Relaxed surfaces of Ba5Zn5In (P-6m2)

Miller indices refer to the conventional cell with roughly a = 6.1 Å, c = 11.2 Å. A slab's termination, or an adsorbate's site, needn't be the most stable one. Unless it was free, the lattice is the bulk crystal's, which may come from another functional.

A (0001) slab with H added as an adsorbate (5 Ba, 1 H, 1 In and 5 Zn atoms), relaxed in r2SCAN with the first 8 atoms held:
12
Lattice="6.0641 0 0 -3.032 5.2516 0 0 0 25.3225" pbc="T T F"
Ba 0 3.501 6.445
Zn 0 0 7.09
Zn 1.778 1.027 8.524
Zn 4.286 1.027 8.524
Zn 3.032 3.198 8.524
Zn 0 0 10.097
Ba 0 3.501 10.35
Ba 3.032 1.751 11.884
In -0.001 3.461 14.039
Ba -0.001 0.005 14.056
Ba 3.029 2.119 16.294
H 3.054 4.651 16.601

A (0001) slab with H added as an adsorbate (5 Ba, 1 H, 1 In and 5 Zn atoms), relaxed in r2SCAN with the first 6 atoms held:
12
Lattice="6.0641 0 0 -3.032 5.2516 0 0 0 25.3225" pbc="T T F"
Ba 3.032 1.751 6.744
In 0 3.501 8.505
Ba 0 0 9.03
Ba 3.032 1.751 10.938
Ba 0 3.501 12.473
Zn 0 0 12.725
Zn 1.832 1.041 14.126
Zn 3.048 3.149 14.14
Zn 4.283 1.028 14.317
Zn -2.961 5.216 15.496
Ba -0.075 3.537 16.252
H -2.388 4.938 16.998

A (0001) slab with H added as an adsorbate (5 Ba, 1 H, 1 In and 5 Zn atoms), relaxed in r2SCAN with the first 6 atoms held:
12
Lattice="6.0641 0 0 -3.032 5.2516 0 0 0 25.3225" pbc="T T F"
Ba 3.032 1.751 6.744
In 0 3.501 8.505
Ba 0 0 9.03
Ba 3.032 1.751 10.938
Ba 0 3.501 12.473
Zn 0 0 12.725
Zn 4.223 1.063 14.075
Zn 1.787 1.045 14.249
Zn 3.02 3.182 14.249
Zn 5.993 0.041 15.488
Ba 0.049 3.473 16.255
H 5.486 0.334 17.008

A (0001) slab with NH2 added as an adsorbate (5 Ba, 2 H, 1 In, 1 N and 5 Zn atoms), relaxed in r2SCAN with the first 8 atoms held:
14
Lattice="6.0641 0 0 -3.032 5.2516 0 0 0 25.3225" pbc="T T F"
Ba 0 3.501 6.445
Zn 0 0 7.09
Zn 1.778 1.027 8.524
Zn 4.286 1.027 8.524
Zn 3.032 3.198 8.524
Zn 0 0 10.097
Ba 0 3.501 10.35
Ba 3.032 1.751 11.884
In -0.001 3.495 13.998
Ba 0.031 0.014 14.138
Ba 3.489 2.046 16.301
N 2.491 4.691 16.741
H 1.575 4.329 17.017
H 2.929 5.015 17.606

A (0001) slab (5 Ba, 1 In and 5 Zn atoms), relaxed in r2SCAN with the first 8 atoms held:
11
Lattice="6.0641 0 0 -3.032 5.2516 0 0 0 25.3225" pbc="T T F"
Ba 0 3.501 6.445
Zn 0 0 7.09
Zn 1.778 1.027 8.524
Zn 4.286 1.027 8.524
Zn 3.032 3.198 8.524
Zn 0 0 10.097
Ba 0 3.501 10.35
Ba 3.032 1.751 11.884
Ba 0.025 0.009 13.774
In 0.014 3.508 14.317
Ba 3.068 1.763 16.087
